Relaxed structures: Fm-3m Au(100) on I4/mmm Ba2PbO4(001)

9 cells of Au(100) on 4 of Ba2PbO4(001), with [01-1] along [010]; the film is strained by −1.2% and −1.2% in the plane and +1.8% along its normal. The learned potential PET-MAD placed the film on the substrate, for up to three pairs of terminations. DFT then relaxed up to 6 Å on each side of the interface, with the rest of the substrate held and the rest of the film rigid, and the same atoms of each slab alone.

The interface (Au54Ba24O48Pb12), relaxed in r2SCAN+rVV10:
138
Lattice="8.6206 0 0 0 8.6206 0 0 0 44.8" pbc="T T F"
O 4.304 0.004 7.077
O 8.615 0.004 7.077
O 4.304 4.314 7.077
O 8.615 4.314 7.077
Ba 2.155 2.153 7.295
Ba 6.465 2.153 7.295
Ba 2.155 6.463 7.295
Ba 6.465 6.463 7.295
Pb 4.308 0.002 9.204
Pb 8.619 0.002 9.204
O 4.3 2.157 9.194
O 8.61 2.157 9.194
O 2.152 4.306 9.196
Pb 4.308 4.312 9.204
O 6.463 4.306 9.196
Pb 8.619 4.312 9.204
O 4.3 6.467 9.194
O 8.61 6.467 9.194
O 2.152 8.616 9.196
O 6.463 8.616 9.196
Ba 2.148 2.151 11.127
Ba 6.458 2.151 11.127
Ba 2.148 6.462 11.127
Ba 6.458 6.462 11.127
O 4.309 0.007 11.361
O 8.619 0.007 11.361
O 4.309 4.317 11.361
O 8.619 4.317 11.361
O 2.155 2.155 13.66
O 6.466 2.155 13.66
O 2.155 6.466 13.66
O 6.466 6.466 13.66
Ba 0 0 13.904
Ba 4.31 0 13.904
Ba 0 4.31 13.904
Ba 4.31 4.31 13.904
O 2.155 0 15.821
O 6.466 0 15.821
O 0 2.155 15.821
Pb 2.155 2.155 15.821
O 4.31 2.155 15.821
Pb 6.466 2.155 15.821
O 2.155 4.31 15.821
O 6.466 4.31 15.821
O 0 6.466 15.821
Pb 2.155 6.466 15.821
O 4.31 6.466 15.821
Pb 6.466 6.466 15.821
Ba 0 0 17.738
Ba 4.31 0 17.738
Ba 0 4.31 17.738
Ba 4.31 4.31 17.738
O 2.155 2.155 17.982
O 6.466 2.155 17.982
O 2.155 6.466 17.982
O 6.466 6.466 17.982
O 4.27 0.179 20.288
O 4.271 4.132 20.288
O 0.033 4.532 20.291
O 0.035 8.4 20.291
Ba 2.215 2.155 20.532
Ba 6.39 2.156 20.519
Ba 2.101 6.466 20.533
Ba 6.529 6.466 20.531
O 8.618 2.155 22.208
O 4.303 6.466 22.289
Pb 4.305 0.001 22.447
Pb 0.001 4.317 22.446
Pb 4.305 4.31 22.447
O 6.46 4.317 22.418
Pb 0.001 8.615 22.446
O 6.46 8.615 22.416
O 2.154 4.315 22.551
O 2.154 8.617 22.552
O 4.292 2.156 22.674
O 0.007 6.466 22.744
Ba 6.552 2.155 24.319
Ba 2.029 2.156 24.429
Ba 6.405 6.466 24.425
Ba 2.264 6.466 24.462
O 8.565 0.334 24.609
O 8.567 3.976 24.609
O 4.347 4.618 24.619
O 4.35 8.316 24.62
Au 4.761 0.447 26.659
Au 4.763 3.868 26.657
Au 8.133 0.488 26.833
Au 8.133 3.827 26.832
Au 2.163 0.761 27.52
Au 2.164 3.559 27.518
Au 5.064 6.468 27.54
Au 7.862 6.468 27.506
Au 2.14 6.47 27.614
Au 6.29 2.159 28.099
Au 0.268 2.159 29.161
Au 6.465 4.681 29.22
Au 6.465 8.256 29.219
Au 3.826 2.16 29.301
Au 0.651 4.96 29.431
Au 3.651 4.974 29.436
Au 0.65 7.979 29.431
Au 3.652 7.965 29.436
Au 5.05 0.744 31.422
Au 2.14 0.777 31.364
Au 7.871 0.752 31.416
Au 2.14 3.543 31.365
Au 5.05 3.575 31.423
Au 7.871 3.567 31.417
Au 2.138 6.47 31.427
Au 5.081 6.47 31.358
Au 7.84 6.469 31.354
Au 0.709 2.158 33.486
Au 3.583 2.158 33.486
Au 6.456 2.158 33.486
Au 0.709 5.032 33.486
Au 3.583 5.032 33.486
Au 6.456 5.032 33.486
Au 0.709 7.905 33.486
Au 3.583 7.905 33.486
Au 6.456 7.905 33.486
Au 2.141 0.712 35.593
Au 5.015 0.712 35.593
Au 7.888 0.712 35.593
Au 2.141 3.586 35.593
Au 5.015 3.586 35.593
Au 7.888 3.586 35.593
Au 2.141 6.459 35.593
Au 5.015 6.459 35.593
Au 7.888 6.459 35.593
Au 0.706 2.15 37.679
Au 3.58 2.15 37.679
Au 6.453 2.15 37.679
Au 0.706 5.024 37.679
Au 3.58 5.024 37.679
Au 6.453 5.024 37.679
Au 0.706 7.897 37.679
Au 3.58 7.897 37.679
Au 6.453 7.897 37.679

The strained slab of Fm-3m Au(100) alone (Au54), relaxed in r2SCAN+rVV10:
54
Lattice="8.6206 0 0 0 8.6206 0 0 0 24" pbc="T T F"
Au 2.126 0.725 6.857
Au 5 0.725 6.857
Au 7.873 0.726 6.857
Au 2.127 3.599 6.857
Au 5 3.599 6.857
Au 7.874 3.6 6.857
Au 2.126 6.472 6.857
Au 5 6.473 6.857
Au 7.874 6.473 6.857
Au 0.689 2.162 8.892
Au 3.562 2.162 8.892
Au 6.436 2.162 8.892
Au 0.689 5.036 8.892
Au 3.562 5.036 8.892
Au 6.436 5.036 8.892
Au 0.689 7.91 8.892
Au 3.562 7.909 8.892
Au 6.436 7.909 8.892
Au 2.124 0.726 10.961
Au 4.997 0.726 10.961
Au 7.871 0.726 10.961
Au 2.125 3.599 10.961
Au 4.998 3.599 10.961
Au 7.872 3.599 10.961
Au 2.123 6.473 10.961
Au 4.997 6.473 10.961
Au 7.87 6.473 10.961
Au 0.685 2.161 13.048
Au 3.559 2.161 13.048
Au 6.432 2.161 13.048
Au 0.685 5.035 13.048
Au 3.559 5.035 13.048
Au 6.432 5.035 13.048
Au 0.685 7.908 13.048
Au 3.559 7.908 13.048
Au 6.432 7.908 13.048
Au 2.117 0.715 15.156
Au 4.991 0.715 15.156
Au 7.864 0.715 15.156
Au 2.117 3.589 15.156
Au 4.991 3.589 15.156
Au 7.864 3.589 15.156
Au 2.117 6.462 15.156
Au 4.991 6.462 15.156
Au 7.864 6.462 15.156
Au 0.682 2.153 17.242
Au 3.556 2.153 17.242
Au 6.43 2.153 17.242
Au 0.682 5.027 17.242
Au 3.556 5.027 17.242
Au 6.43 5.027 17.242
Au 0.682 7.9 17.242
Au 3.556 7.9 17.242
Au 6.43 7.9 17.242
